Relaxed point defects in GeSb4Se8 (F-43m)

Each is one defect in a periodic cell, named by the atoms that it adds and removes. Nearby atoms may have rearranged, and its site needn't be the most stable one. Unless it was free, the lattice is the bulk crystal's, which may come from another functional.

One Se vacancy (Ge4Sb16Se31, charge +2), loosely relaxed in r2SCAN+rVV10:
51
Lattice="0 11.5041 0 -11.5041 0 0 0 0 11.5041" pbc="T T T"
Ge -5.724 5.775 0
Se -7.096 4.399 1.344
Sb -7.139 1.381 1.35
Se -4.524 1.443 1.442
Sb -10.109 4.352 1.363
Se -1.38 4.353 1.385
Se -10.067 6.968 1.428
Se -4.373 7.129 1.412
Sb -1.379 7.058 1.421
Se -7.158 10.111 1.394
Sb -4.451 10.13 1.409
Se -1.354 10.149 1.427
Sb -10.163 1.335 4.335
Se -7.149 1.363 4.364
Se -1.424 1.379 4.358
Se -10.135 4.349 4.371
Sb -7.075 4.424 4.39
Se -4.335 4.379 4.367
Sb -4.389 7.105 4.424
Se -1.359 7.125 4.416
Se -7.114 7.165 4.369
Se -10.118 10.078 4.357
Se -4.375 10.141 4.414
Sb -1.369 10.128 4.492
Ge -5.748 0.043 5.746
Ge -11.457 5.753 5.747
Se -10.052 1.445 6.942
Sb -10.088 10.125 7.049
Se -4.364 1.389 7.147
Sb -1.373 1.414 7.05
Se -7.121 4.374 7.144
Sb -4.377 4.433 7.104
Se -1.323 4.408 7.133
Se -10.108 7.136 7.144
Sb -7.066 7.12 7.106
Se -7.09 10.177 7.135
Se -4.333 7.167 7.15
Se -1.389 10.115 7.151
Se -7.125 1.412 10.084
Sb -4.435 1.418 10.13
Se -10.092 4.387 10.095
Sb -1.335 4.488 10.124
Sb -10.072 7.075 10.12
Se -1.359 7.136 10.137
Se -4.355 10.13 10.123
Sb -7.003 10.17 10.134
Se -1.344 1.438 10.183
Se -4.349 4.398 10.153
Se -7.099 7.154 10.154
Se -10.059 10.16 10.181
Ge -0.548 10.951 10.957

One Se vacancy (Ge4Sb16Se31, charge -2), loosely relaxed in r2SCAN+rVV10:
51
Lattice="0 11.5041 0 -11.5041 0 0 0 0 11.5041" pbc="T T T"
Sb -7.073 1.35 1.297
Se -10.154 1.354 1.339
Se -4.363 1.402 1.345
Sb -10.158 4.438 1.292
Se -7.096 4.408 1.294
Se -10.098 7.147 1.35
Se -1.368 10.137 1.316
Se -1.437 4.36 1.407
Sb -1.408 7.104 1.395
Se -7.142 10.07 1.4
Sb -4.398 10.095 1.397
Se -4.354 7.146 1.895
Sb -7.109 4.391 4.17
Se -1.305 1.465 4.34
Se -10.042 10.198 4.339
Se -7.059 1.305 4.401
Sb -10.069 1.434 4.384
Se -10.197 4.445 4.4
Se -4.413 4.403 4.368
Se -7.098 7.086 4.369
Se -1.354 7.204 4.395
Se -4.301 10.149 4.394
Sb -1.291 10.216 4.355
Sb -4.375 7.127 4.603
Ge -0.012 5.835 5.804
Ge -5.669 11.488 5.804
Se -4.294 1.411 7.097
Sb -1.318 1.449 7.094
Se -10.051 1.454 7.098
Se -7.323 4.18 7.096
Se -1.477 4.538 7.119
Sb -4.693 4.586 7.143
Sb -6.914 6.809 7.143
Se -10.088 7.209 7.098
Se -6.967 10.022 7.116
Sb -10.054 10.185 7.093
Se -1.306 10.196 7.115
Se -7.106 1.342 10.093
Sb -4.383 1.28 10.108
Se -1.361 1.37 10.096
Se -4.415 4.091 10.1
Se -10.158 4.396 10.087
Sb -1.5 4.444 10.135
Sb -10.226 7.12 10.113
Se -7.415 7.09 10.099
Sb -7.064 10 10.13
Se -10.137 10.144 10.097
Se -1.677 7.121 10.176
Se -4.387 9.831 10.178
Ge 0 0.003 11.456
Ge -5.601 5.904 11.458

One Se vacancy (Ge4Sb16Se31, charge +1, atomic moments summing to 0.7 μB), relaxed in r2SCAN+rVV10:
51
Lattice="0 11.5041 0 -11.5041 0 0 0 0 11.5041" pbc="T T T"
Ge -5.728 5.773 0.017
Se -1.384 10.116 1.291
Sb -7.115 1.346 1.36
Se -4.494 1.427 1.442
Se -1.373 4.33 1.4
Sb -10.151 4.383 1.361
Se -7.083 4.417 1.381
Se -10.075 7.005 1.443
Se -4.358 7.142 1.416
Sb -1.375 7.141 1.411
Se -7.17 10.125 1.401
Sb -4.359 10.126 1.409
Se -1.357 1.402 4.326
Se -10.099 10.143 4.326
Sb -10.141 1.359 4.366
Se -7.098 1.374 4.401
Se -10.125 4.402 4.403
Sb -7.073 4.424 4.41
Se -4.335 4.398 4.394
Sb -4.359 7.137 4.432
Se -7.097 7.162 4.393
Se -1.348 7.174 4.427
Se -4.325 10.149 4.426
Sb -1.305 10.195 4.411
Ge -5.714 0.029 5.758
Ge -11.469 5.786 5.76
Se -10.039 1.462 6.991
Sb -1.352 1.432 7.132
Sb -4.365 4.429 7.136
Sb -7.066 7.132 7.136
Sb -10.069 10.148 7.13
Se -4.343 1.389 7.17
Se -7.111 4.386 7.167
Se -1.323 4.444 7.163
Se -10.109 7.157 7.171
Se -4.33 7.167 7.162
Se -7.056 10.175 7.162
Se -1.348 10.153 7.153
Se -7.143 1.391 10.13
Sb -4.375 1.418 10.131
Se -1.362 1.356 10.102
Se -10.109 4.355 10.13
Sb -10.082 7.123 10.132
Se -10.143 10.137 10.102
Se -4.364 10.135 10.149
Se -4.346 4.401 10.17
Sb -1.321 4.436 10.18
Se -1.366 7.135 10.15
Se -7.099 7.155 10.169
Sb -7.062 10.178 10.182
Ge -1.027 10.472 10.388

One Se vacancy (Ge4Sb16Se31, charge -1, atomic moments summing to 0.6 μB), relaxed in r2SCAN+rVV10:
51
Lattice="0 11.5041 0 -11.5041 0 0 0 0 11.5041" pbc="T T T"
Ge -5.703 5.801 0.057
Se -10.162 1.341 1.335
Sb -7.106 1.31 1.329
Sb -10.19 4.394 1.334
Se -1.364 10.142 1.311
Se -4.378 1.407 1.379
Se -7.153 4.348 1.351
Se -1.447 4.377 1.383
Se -10.101 7.122 1.373
Sb -1.378 7.123 1.393
Se -7.131 10.053 1.387
Sb -4.384 10.129 1.388
Se -4.401 7.103 1.741
Se -1.324 1.466 4.324
Sb -7.166 4.338 4.271
Se -10.037 10.182 4.325
Se -7.075 1.29 4.394
Sb -10.1 1.405 4.378
Se -4.442 4.345 4.382
Se -10.213 4.429 4.396
Se -7.156 7.062 4.383
Se -1.39 7.199 4.389
Se -4.305 10.113 4.387
Sb -1.29 10.213 4.364
Sb -4.44 7.061 4.59
Ge -0.01 5.85 5.786
Ge -5.654 11.492 5.785
Se -4.306 1.441 7.095
Se -10.039 1.463 7.092
Sb -1.302 1.451 7.075
Se -7.321 4.181 7.128
Se -1.477 4.543 7.102
Sb -4.665 4.575 7.129
Sb -6.929 6.838 7.129
Se -10.061 7.198 7.094
Se -6.961 10.026 7.103
Sb -10.053 10.201 7.075
Se -1.31 10.194 7.116
Sb -4.397 1.343 10.148
Se -7.133 1.351 10.102
Se -1.381 1.372 10.091
Se -4.438 4.286 10.115
Se -10.157 4.377 10.108
Sb -1.435 4.446 10.109
Sb -10.158 7.113 10.143
Se -7.217 7.068 10.115
Se -1.478 7.152 10.135
Se -4.349 10.022 10.13
Se -10.131 10.125 10.091
Sb -7.055 10.073 10.113
Ge -0.004 11.5 11.436

One Sb vacancy (Ge4Sb15Se32, charge -3), loosely relaxed in r2SCAN+rVV10:
51
Lattice="0 11.5041 0 -11.5041 0 0 0 0 11.5041" pbc="T T T"
Ge -11.501 0.003 0.001
Ge -5.815 5.693 0.038
Se -10.136 1.367 1.387
Se -4.366 1.407 1.396
Sb -7.096 1.45 1.423
Sb -10.053 4.407 1.425
Se -1.369 4.353 1.404
Se -10.101 7.137 1.394
Se -4.423 7.083 1.386
Sb -1.356 7.066 1.424
Se -7.154 10.136 1.407
Sb -4.44 10.151 1.42
Se -1.347 10.157 1.379
Se -7.115 4.39 1.505
Se -4.349 4.339 4.337
Se -7.16 7.152 4.334
Sb -10.08 1.414 4.411
Se -1.395 1.387 4.358
Se -7.143 1.578 4.367
Se -9.924 4.358 4.367
Sb -4.559 6.938 4.355
Se -1.293 7.081 4.38
Se -10.115 10.104 4.358
Sb -1.363 10.141 4.429
Se -4.42 10.208 4.381
Ge -5.842 0.097 5.666
Ge -11.404 5.66 5.664
Sb -4.562 4.354 6.939
Sb -7.147 6.941 6.939
Se -10.104 1.396 7.137
Se -4.424 1.369 7.102
Sb -1.362 1.415 7.06
Se -1.278 4.37 7.086
Se -10.133 7.078 7.102
Se -4.397 7.104 7.089
Sb -10.093 10.138 7.062
Se -1.387 10.117 7.147
Se -7.131 10.225 7.088
Se -7.166 4.334 7.236
Se -7.135 1.417 10.121
Sb -4.435 1.422 10.144
Se -10.091 4.369 10.121
Sb -1.335 4.421 10.146
Sb -10.084 7.068 10.143
Se -1.359 7.126 10.136
Se -4.374 10.145 10.133
Sb -7.078 10.172 10.148
Se -1.373 1.363 10.158
Se -4.378 4.376 10.2
Se -7.131 7.129 10.2
Se -10.141 10.131 10.158

One Sb vacancy (Ge4Sb15Se32, charge -2, atomic moments summing to 0.7 μB), relaxed in r2SCAN+rVV10:
51
Lattice="0 11.5041 0 -11.5041 0 0 0 0 11.5041" pbc="T T T"
Ge -11.49 0.013 0.012
Ge -5.816 5.69 0.054
Se -10.125 1.377 1.403
Se -4.354 1.431 1.38
Sb -7.095 1.454 1.418
Sb -10.051 4.408 1.417
Se -1.359 4.366 1.411
Se -10.076 7.149 1.379
Se -4.416 7.09 1.416
Sb -1.331 7.089 1.404
Se -7.137 10.146 1.411
Sb -4.414 10.176 1.404
Se -1.34 10.164 1.384
Se -7.098 4.408 1.548
Se -4.353 4.337 4.334
Sb -4.581 6.922 4.343
Se -7.164 7.149 4.334
Sb -10.079 1.42 4.415
Se -1.38 1.401 4.372
Se -7.134 1.525 4.365
Se -9.975 4.366 4.364
Se -1.364 7.109 4.407
Se -10.102 10.12 4.373
Se -4.392 10.137 4.407
Sb -1.344 10.16 4.425
Ge -5.85 0.038 5.661
Ge -11.461 5.65 5.659
Sb -4.589 4.302 6.94
Sb -7.199 6.911 6.938
Se -4.425 7.077 7.036
Se -4.426 1.365 7.057
Sb -1.359 1.413 7.081
Se -1.342 4.382 7.093
Se -10.136 7.076 7.056
Sb -10.091 10.142 7.082
Se -1.378 10.124 7.146
Se -7.12 10.158 7.094
Se -10.106 1.396 7.153
Se -7.196 4.305 7.19
Se -7.134 1.432 10.12
Sb -4.426 1.437 10.141
Se -10.075 4.37 10.12
Sb -10.07 7.077 10.141
Se -1.338 7.139 10.13
Se -4.364 10.168 10.13
Se -1.367 1.371 10.166
Se -4.367 4.41 10.194
Sb -1.318 4.42 10.163
Se -7.096 7.139 10.193
Se -10.133 10.136 10.165
Sb -7.083 10.187 10.162

One Ge vacancy (Ge3Sb16Se32, charge -4), relaxed in r2SCAN+rVV10:
51
Lattice="0 11.5041 0 -11.5041 0 0 0 0 11.5041" pbc="T T T"
Sb -7.286 1.316 1.316
Sb -10.189 4.22 1.317
Sb -1.316 7.297 1.316
Sb -4.211 10.187 1.314
Se -10.085 1.414 1.377
Se -4.201 1.358 1.357
Se -1.368 4.191 1.363
Se -7.098 4.408 1.374
Se -4.403 7.103 1.392
Se -10.145 7.299 1.359
Se -7.307 10.136 1.364
Se -1.395 10.104 1.39
Sb -10.196 1.307 4.206
Se -1.36 1.359 4.196
Se -10.144 10.142 4.201
Sb -1.315 10.188 4.208
Se -7.128 1.377 4.415
Se -10.129 4.375 4.415
Sb -7.129 4.375 4.379
Se -4.37 4.365 4.37
Se -7.139 7.134 4.37
Sb -4.39 7.114 4.388
Se -1.392 7.105 4.401
Se -4.4 10.113 4.398
Ge -5.744 0.004 5.743
Ge -11.5 5.759 5.744
Se -4.418 1.377 7.128
Se -7.149 4.356 7.146
Sb -4.383 4.376 7.129
Se -1.376 4.411 7.094
Se -10.128 7.087 7.129
Sb -7.129 7.122 7.129
Se -4.37 7.135 7.137
Se -7.094 10.129 7.093
Se -10.136 1.367 7.236
Sb -1.314 1.318 7.287
Se -1.367 10.137 7.303
Sb -10.186 10.19 7.286
Se -7.237 1.365 10.137
Se -1.38 1.414 10.082
Se -10.139 4.266 10.137
Se -4.418 4.374 10.127
Se -7.13 7.085 10.126
Se -1.362 7.297 10.143
Se -10.088 10.122 10.085
Se -4.206 10.141 10.143
Sb -4.214 1.307 10.191
Sb -1.318 4.217 10.184
Sb -10.196 7.289 10.191
Sb -7.287 10.186 10.183
Ge -5.746 5.758 11.5

One Ge vacancy (Ge3Sb16Se32, charge -3, atomic moments summing to 0.7 μB), loosely relaxed in r2SCAN+rVV10:
51
Lattice="0 11.5041 0 -11.5041 0 0 0 0 11.5041" pbc="T T T"
Ge -5.757 5.747 0.001
Sb -7.258 1.313 1.325
Sb -10.192 4.245 1.325
Sb -1.33 7.273 1.333
Sb -4.231 10.174 1.332
Se -10.07 1.43 1.373
Se -4.209 1.359 1.361
Se -1.373 4.205 1.369
Se -7.113 4.394 1.37
Se -4.401 7.105 1.375
Se -10.144 7.29 1.362
Se -7.294 10.131 1.369
Se -1.428 10.07 1.414
Sb -10.201 1.302 4.218
Se -1.365 1.361 4.209
Se -10.142 10.138 4.212
Sb -1.329 10.174 4.227
Se -7.137 1.378 4.417
Se -10.128 4.367 4.416
Sb -7.129 4.375 4.37
Se -4.375 4.377 4.372
Se -7.127 7.129 4.372
Sb -4.383 7.121 4.383
Se -1.376 7.105 4.399
Se -4.4 10.128 4.397
Ge -5.754 0.002 5.755
Ge 0.001 5.75 5.755
Se -4.423 1.379 7.145
Se -7.136 4.369 7.13
Sb -4.375 4.378 7.122
Se -1.374 4.401 7.111
Se -10.126 7.081 7.146
Sb -7.126 7.13 7.123
Se -4.373 7.131 7.125
Se -7.104 10.131 7.109
Sb -1.32 1.316 7.249
Se -10.128 1.377 7.19
Sb -10.188 10.185 7.249
Se -1.37 10.134 7.285
Se -7.185 1.377 10.123
Se -1.384 1.429 10.069
Se -10.126 4.318 10.123
Se -4.426 4.361 10.122
Se -7.143 7.078 10.122
Se -1.361 7.289 10.142
Se -10.075 10.119 10.073
Se -4.214 10.143 10.141
Sb -4.224 1.302 10.202
Sb -1.322 4.245 10.188
Sb -10.201 7.278 10.203
Sb -7.258 10.182 10.187

One interstitial Se atom (Ge4Sb16Se33, charge -2), loosely relaxed in r2SCAN+rVV10:
53
Lattice="0 11.5041 0 -11.5041 0 0 0 0 11.5041" pbc="T T T"
Se -10.187 1.332 1.257
Se -7.117 4.296 1.334
Se -4.406 7.032 1.338
Se -1.423 10.135 1.294
Se -4.378 1.34 1.449
Sb -7.126 1.364 1.405
Sb -10.206 4.323 1.412
Se -1.423 4.32 1.355
Sb -1.424 7.047 1.429
Sb -4.363 10.087 1.439
Se -7.158 10.042 1.483
Se -10.194 7.05 1.604
Sb -10.083 1.129 4.255
Se -6.967 1.388 4.334
Se -1.243 1.448 4.255
Se -10.056 3.881 4.32
Se -4.351 4.512 4.311
Se -10.443 9.687 4.286
Sb -7.225 4.214 4.426
Se -7.632 6.914 4.415
Sb -4.673 7.184 4.357
Se -1.914 7.243 4.354
Sb -1.585 10.092 4.372
Se -4.52 10.211 4.486
Ge -11.422 5.886 5.462
Ge -5.406 0.414 5.811
Se -7.601 9.499 5.996
Se -9.902 1.205 6.933
Sb -10.262 9.839 6.925
Sb -1.087 1.448 6.953
Se -1.294 4.494 7.017
Sb -4.312 4.598 7.006
Se -4.58 7.332 7.035
Se -1.593 10.193 7.045
Se -3.99 1.705 7.123
Se -7.075 4.083 7.101
Sb -7.393 6.933 7.079
Se -10.27 7.036 7.406
Se -6.8 11.102 7.555
Se -1.408 1.348 10.035
Sb -1.271 4.469 9.973
Se -4.379 4.297 10.089
Se -10.093 4.399 10.071
Se -1.361 7.162 10.091
Se -10.138 10.116 10.111
Se -7.161 1.319 10.231
Sb -4.375 1.32 10.228
Se -7.124 7.073 10.205
Sb -10.156 7.128 10.261
Sb -7.128 10.026 10.322
Se -4.381 10.026 10.256
Ge -0.061 11.479 11.402
Ge -5.735 5.641 11.472

One interstitial Sb atom (Ge4Sb17Se32, charge +3), loosely relaxed in r2SCAN+rVV10:
53
Lattice="0 11.5041 0 -11.5041 0 0 0 0 11.5041" pbc="T T T"
Sb -10.076 4.439 1.34
Se -4.347 6.95 1.339
Sb -1.24 7.232 1.32
Se -1.398 10.148 1.332
Sb -7.226 1.244 1.363
Se -4.374 1.246 1.421
Se -10.151 1.395 1.379
Se -6.931 4.392 1.353
Se -1.25 4.383 1.369
Se -10.073 7.195 1.365
Se -7.197 10.072 1.396
Sb -4.438 10.058 1.37
Sb -4.191 4.147 1.781
Se -7.164 7.148 4.339
Sb -10.146 1.327 4.424
Se -7.138 1.359 4.414
Se -1.376 1.391 4.366
Se -10.13 4.388 4.383
Se -1.396 7.115 4.366
Se -10.112 10.112 4.377
Se -4.416 10.092 4.392
Sb -1.335 10.15 4.402
Se -4.35 4.339 4.493
Sb -7.236 4.4 4.532
Sb -4.416 7.196 4.523
Ge -0.005 5.791 5.74
Ge -5.756 0.01 5.771
Sb -7.19 7.208 7.035
Se -10.12 1.4 7.149
Sb -1.347 1.359 7.11
Se -1.378 4.425 7.123
Se -10.152 7.138 7.131
Se -1.41 10.119 7.148
Sb -10.175 10.173 7.119
Se -7.129 10.153 7.129
Se -4.412 1.382 7.188
Se -7.203 4.384 7.206
Se -4.393 7.193 7.182
Sb -4.463 4.443 7.303
Sb -1.23 4.426 10.014
Se -7.233 7.222 10.047
Sb -4.413 1.242 10.08
Se -7.165 1.421 10.125
Se -1.403 1.393 10.138
Se -10.066 4.41 10.084
Sb -10.225 7.184 10.099
Se -1.4 7.181 10.074
Se -10.154 10.145 10.148
Se -4.397 10.084 10.111
Sb -7.177 10.233 10.105
Se -4.347 4.396 10.186
Ge -5.868 5.892 11.293
Ge -0.018 0.035 11.482

One interstitial Sb atom (Ge4Sb17Se32, charge +2, atomic moments summing to 0.6 μB), loosely relaxed in r2SCAN+rVV10:
53
Lattice="0 11.5041 0 -11.5041 0 0 0 0 11.5041" pbc="T T T"
Sb -10.084 4.441 1.338
Sb -1.277 7.215 1.333
Se -1.397 10.156 1.336
Sb -7.193 1.273 1.396
Se -10.146 1.391 1.375
Se -6.974 4.391 1.362
Se -1.279 4.385 1.373
Se -4.333 7.054 1.36
Se -10.063 7.179 1.371
Sb -4.452 10.012 1.356
Se -7.185 10.06 1.397
Se -4.366 1.291 1.46
Sb -4.273 4.124 1.731
Se -7.134 7.109 4.293
Sb -10.143 1.34 4.42
Se -7.128 1.337 4.436
Se -1.371 1.396 4.362
Se -4.346 4.302 4.447
Se -10.129 4.398 4.385
Se -1.384 7.127 4.379
Se -10.118 10.123 4.37
Se -4.412 10.069 4.401
Sb -1.345 10.154 4.391
Sb -7.203 4.378 4.501
Sb -4.399 7.16 4.497
Ge -11.502 5.795 5.749
Ge -5.741 11.49 5.79
Sb -7.169 7.183 7.025
Se -10.12 1.401 7.147
Sb -1.351 1.367 7.107
Se -1.378 4.425 7.116
Se -10.149 7.138 7.142
Se -7.133 10.143 7.136
Se -1.41 10.125 7.142
Sb -10.177 10.171 7.113
Se -4.404 1.365 7.205
Se -7.183 4.377 7.213
Se -4.389 7.169 7.198
Sb -4.455 4.436 7.3
Sb -1.257 4.426 10.036
Se -7.297 7.299 9.972
Sb -4.401 1.265 10.12
Se -1.391 1.386 10.135
Se -10.046 4.402 10.103
Se -4.332 4.392 10.133
Sb -10.23 7.163 10.117
Se -1.44 7.169 10.098
Se -10.156 10.137 10.144
Se -4.394 10.065 10.125
Sb -7.167 10.248 10.11
Se -7.143 1.471 10.168
Ge -5.88 5.963 11.263
Ge -0.01 0.027 11.486

One interstitial Ge atom (Ge5Sb16Se32, charge +4), relaxed in r2SCAN+rVV10:
53
Lattice="0 11.5041 0 -11.5041 0 0 0 0 11.5041" pbc="T T T"
Ge -0.082 11.42 0.088
Se -4.451 7.055 0.747
Se -6.977 4.523 0.829
Sb -7.233 1.263 1.392
Sb -10.24 4.273 1.39
Se -10.217 1.287 1.462
Se -1.364 4.237 1.532
Sb -1.358 7.031 1.522
Se -7.266 10.139 1.533
Sb -4.474 10.144 1.53
Se -1.451 10.052 1.456
Se -4.425 1.266 1.579
Se -10.236 7.08 1.58
Ge -5.701 5.802 2.377
Se -4.188 4.637 3.781
Se -6.872 7.309 3.78
Se -10.122 10.087 4.45
Sb -10.232 1.272 4.467
Se -7.19 1.34 4.53
Se -1.418 1.386 4.451
Sb -7.449 4.063 4.531
Se -10.167 4.316 4.529
Sb -4.03 7.462 4.496
Sb -1.333 10.179 4.49
Se -1.18 7.149 4.557
Se -4.357 10.323 4.556
Ge -5.712 0.133 6.002
Ge -11.371 5.793 6.006
Sb -4.286 4.444 6.84
Sb -7.052 7.224 6.835
Se -7.082 4.424 7.059
Se -4.261 7.238 7.062
Sb -1.319 1.336 7.226
Se -10.11 1.396 7.217
Sb -10.169 10.186 7.225
Se -4.38 1.514 7.342
Se -1.288 4.411 7.291
Se -9.989 7.126 7.341
Se -1.389 10.117 7.252
Se -7.093 10.217 7.29
Se -4.405 4.237 9.545
Se -7.268 7.097 9.543
Se -1.444 1.299 10.226
Se -7.192 1.361 10.196
Se -10.142 4.31 10.194
Sb -1.296 4.311 10.21
Se -10.204 10.057 10.225
Sb -7.19 10.206 10.21
Sb -4.365 1.192 10.322
Sb -10.317 7.139 10.322
Se -1.46 7.1 10.27
Se -4.403 10.049 10.275
Ge -5.73 5.774 10.678

One interstitial Ge atom (Ge5Sb16Se32, charge +2), loosely relaxed in r2SCAN+rVV10:
53
Lattice="0 11.5041 0 -11.5041 0 0 0 0 11.5041" pbc="T T T"
Sb -7.256 1.301 1.342
Se -7.098 4.38 1.343
Sb -10.035 4.504 1.323
Sb -1.341 7.145 1.332
Se -10.077 7.194 1.339
Se -10.109 1.423 1.352
Se -4.404 1.386 1.419
Se -1.352 4.483 1.356
Se -4.375 7.119 1.365
Se -7.182 10.062 1.386
Sb -4.492 10.063 1.354
Se -1.342 10.376 1.368
Ge -1.803 1.44 1.644
Se -10.128 10.102 4.346
Se -7.179 1.359 4.39
Se -1.432 1.383 4.449
Se -10.134 4.355 4.356
Sb -7.1 4.414 4.385
Se -4.356 4.381 4.356
Se -7.141 7.148 4.36
Sb -4.413 7.115 4.417
Se -1.372 7.105 4.361
Se -4.413 10.129 4.401
Sb -10.118 1.351 4.482
Sb -1.365 10.065 4.48
Ge -11.483 5.736 5.716
Ge -5.766 0.011 5.752
Sb -10.109 10.094 7.049
Se -7.139 4.353 7.136
Sb -4.389 4.415 7.1
Se -1.338 4.365 7.096
Se -10.141 7.099 7.105
Sb -7.109 7.09 7.097
Se -4.367 7.149 7.142
Se -7.125 10.14 7.113
Se -4.402 1.349 7.173
Sb -1.375 1.325 7.2
Se -10.116 1.36 7.165
Se -1.395 10.069 7.175
Sb -1.316 4.49 10.047
Sb -4.479 1.342 10.118
Se -7.16 1.376 10.094
Se -10.069 4.376 10.072
Se -4.36 4.359 10.139
Sb -10.105 7.066 10.087
Se -7.117 7.109 10.13
Se -1.355 7.185 10.071
Se -10.065 10.071 10.065
Sb -7.042 10.1 10.076
Se -4.333 10.096 10.115
Se -1.342 1.436 10.297
Ge -11.306 11.475 11.391
Ge -5.729 5.745 11.474

One interstitial Ge atom (Ge5Sb16Se32, charge +3, atomic moments summing to 0.6 μB), loosely relaxed in r2SCAN+rVV10:
53
Lattice="0 11.5041 0 -11.5041 0 0 0 0 11.5041" pbc="T T T"
Ge -0.062 11.441 0.094
Se -4.415 7.091 0.821
Se -7.029 4.472 0.855
Sb -7.197 1.295 1.426
Sb -10.204 4.305 1.427
Se -1.434 10.071 1.446
Se -10.2 1.303 1.467
Se -1.355 4.26 1.502
Sb -1.338 7.041 1.493
Se -7.247 10.144 1.508
Sb -4.466 10.171 1.491
Se -4.421 1.324 1.563
Se -10.184 7.081 1.554
Ge -5.723 5.78 2.329
Se -4.314 4.577 3.829
Se -6.927 7.187 3.831
Sb -10.213 1.292 4.48
Se -7.175 1.352 4.523
Se -1.411 1.377 4.46
Sb -7.387 4.121 4.536
Se -10.152 4.331 4.521
Se -1.229 7.135 4.538
Sb -4.077 7.423 4.512
Se -10.127 10.095 4.46
Sb -1.342 10.163 4.47
Se -4.37 10.274 4.538
Ge -5.739 0.094 5.965
Ge -11.41 5.766 5.964
Sb -4.264 4.409 6.898
Sb -7.095 7.24 6.9
Se -7.071 4.432 7.075
Se -4.292 7.213 7.088
Sb -1.345 1.321 7.232
Se -10.131 1.371 7.23
Se -1.408 10.097 7.24
Sb -10.185 10.158 7.231
Se -4.417 1.471 7.337
Se -1.299 4.371 7.265
Se -10.032 7.088 7.334
Se -7.133 10.206 7.268
Se -4.272 4.244 9.556
Se -7.259 7.233 9.557
Se -1.435 1.302 10.226
Se -7.183 1.432 10.219
Se -10.075 4.325 10.22
Sb -1.258 4.303 10.187
Se -1.434 7.084 10.247
Se -10.2 10.07 10.225
Se -4.418 10.066 10.245
Sb -7.199 10.249 10.192
Sb -4.387 1.234 10.295
Sb -10.266 7.122 10.288
Ge -5.724 5.78 10.679

One interstitial Ge atom (Ge5Sb16Se32, charge +1, atomic moments summing to 0.6 μB), loosely relaxed in r2SCAN+rVV10:
53
Lattice="0 11.5041 0 -11.5041 0 0 0 0 11.5041" pbc="T T T"
Se -7.097 4.385 1.341
Sb -10.048 4.485 1.327
Sb -1.339 7.14 1.33
Se -10.1 7.219 1.349
Sb -7.268 1.315 1.351
Se -10.053 1.447 1.371
Se -1.359 4.444 1.36
Se -4.376 7.117 1.36
Se -7.19 10.089 1.389
Sb -4.458 10.085 1.381
Se -1.355 10.321 1.369
Se -4.341 1.381 1.455
Ge -1.759 1.389 1.636
Se -10.166 10.127 4.289
Se -7.198 1.363 4.41
Se -1.46 1.381 4.385
Se -10.127 4.365 4.367
Sb -7.101 4.402 4.381
Se -4.354 4.385 4.357
Se -7.135 7.142 4.358
Sb -4.405 7.118 4.408
Se -1.367 7.107 4.363
Se -4.431 10.137 4.421
Sb -1.389 10.097 4.44
Sb -10.148 1.365 4.456
Ge -11.483 5.744 5.724
Ge -5.783 0.021 5.774
Sb -10.122 10.108 7.034
Se -7.135 4.351 7.132
Sb -4.38 4.405 7.104
Se -1.339 4.368 7.094
Se -10.138 7.102 7.116
Sb -7.108 7.091 7.097
Se -4.362 7.144 7.133
Se -7.13 10.133 7.123
Sb -1.372 1.315 7.232
Se -10.136 1.364 7.181
Se -4.409 1.353 7.195
Se -1.398 10.086 7.181
Se -10.001 10.003 9.98
Se -7.178 1.375 10.119
Sb -4.451 1.357 10.148
Se -10.086 4.334 10.09
Se -4.369 4.368 10.133
Sb -1.321 4.462 10.064
Sb -10.124 7.066 10.106
Se -7.129 7.111 10.125
Se -1.364 7.2 10.093
Sb -7.042 10.114 10.098
Se -1.363 1.449 10.198
Se -4.294 10.123 10.155
Ge -11.275 11.456 11.34
Ge -5.737 5.755 11.469

Se in place of one Ge atom (Ge3Sb16Se33, charge +2), loosely relaxed in r2SCAN+rVV10:
52
Lattice="0 11.5041 0 -11.5041 0 0 0 0 11.5041" pbc="T T T"
Se -0.004 0.004 0.022
Sb -7.073 1.39 1.35
Sb -10.112 4.433 1.35
Se -10.067 1.431 1.371
Se -4.35 1.369 1.392
Se -7.065 4.429 1.404
Se -1.371 4.361 1.371
Se -4.396 7.105 1.411
Sb -1.384 7.102 1.383
Se -10.135 7.154 1.392
Se -7.146 10.13 1.377
Sb -4.404 10.121 1.383
Se -1.437 10.071 1.452
Sb -10.153 1.355 4.417
Se -7.131 1.365 4.371
Se -1.401 1.369 4.368
Se -10.142 4.375 4.366
Sb -7.107 4.399 4.401
Se -4.374 4.352 4.371
Se -7.155 7.134 4.371
Sb -4.432 7.075 4.428
Se -1.419 7.104 4.398
Se -10.138 10.107 4.375
Se -4.404 10.086 4.398
Sb -1.388 10.121 4.405
Ge -5.739 0.011 5.73
Ge -11.494 5.766 5.728
Se -10.111 1.396 7.13
Se -4.375 1.362 7.123
Sb -1.359 1.382 7.089
Sb -4.409 4.398 7.105
Se -1.41 4.417 7.057
Se -10.145 7.128 7.126
Sb -7.107 7.096 7.105
Sb -10.127 10.146 7.094
Se -7.084 10.1 7.069
Se -1.387 10.125 7.149
Se -7.16 4.345 7.152
Se -4.373 7.133 7.151
Se -7.116 1.402 10.099
Sb -4.405 1.353 10.147
Se -1.354 1.415 10.058
Se -10.097 4.398 10.098
Se -4.367 4.374 10.137
Sb -1.352 4.429 10.112
Sb -10.15 7.105 10.148
Se -7.127 7.129 10.139
Se -1.395 7.151 10.134
Se -4.363 10.107 10.133
Se -10.088 10.152 10.088
Sb -7.084 10.15 10.118
Ge -5.729 5.769 11.487
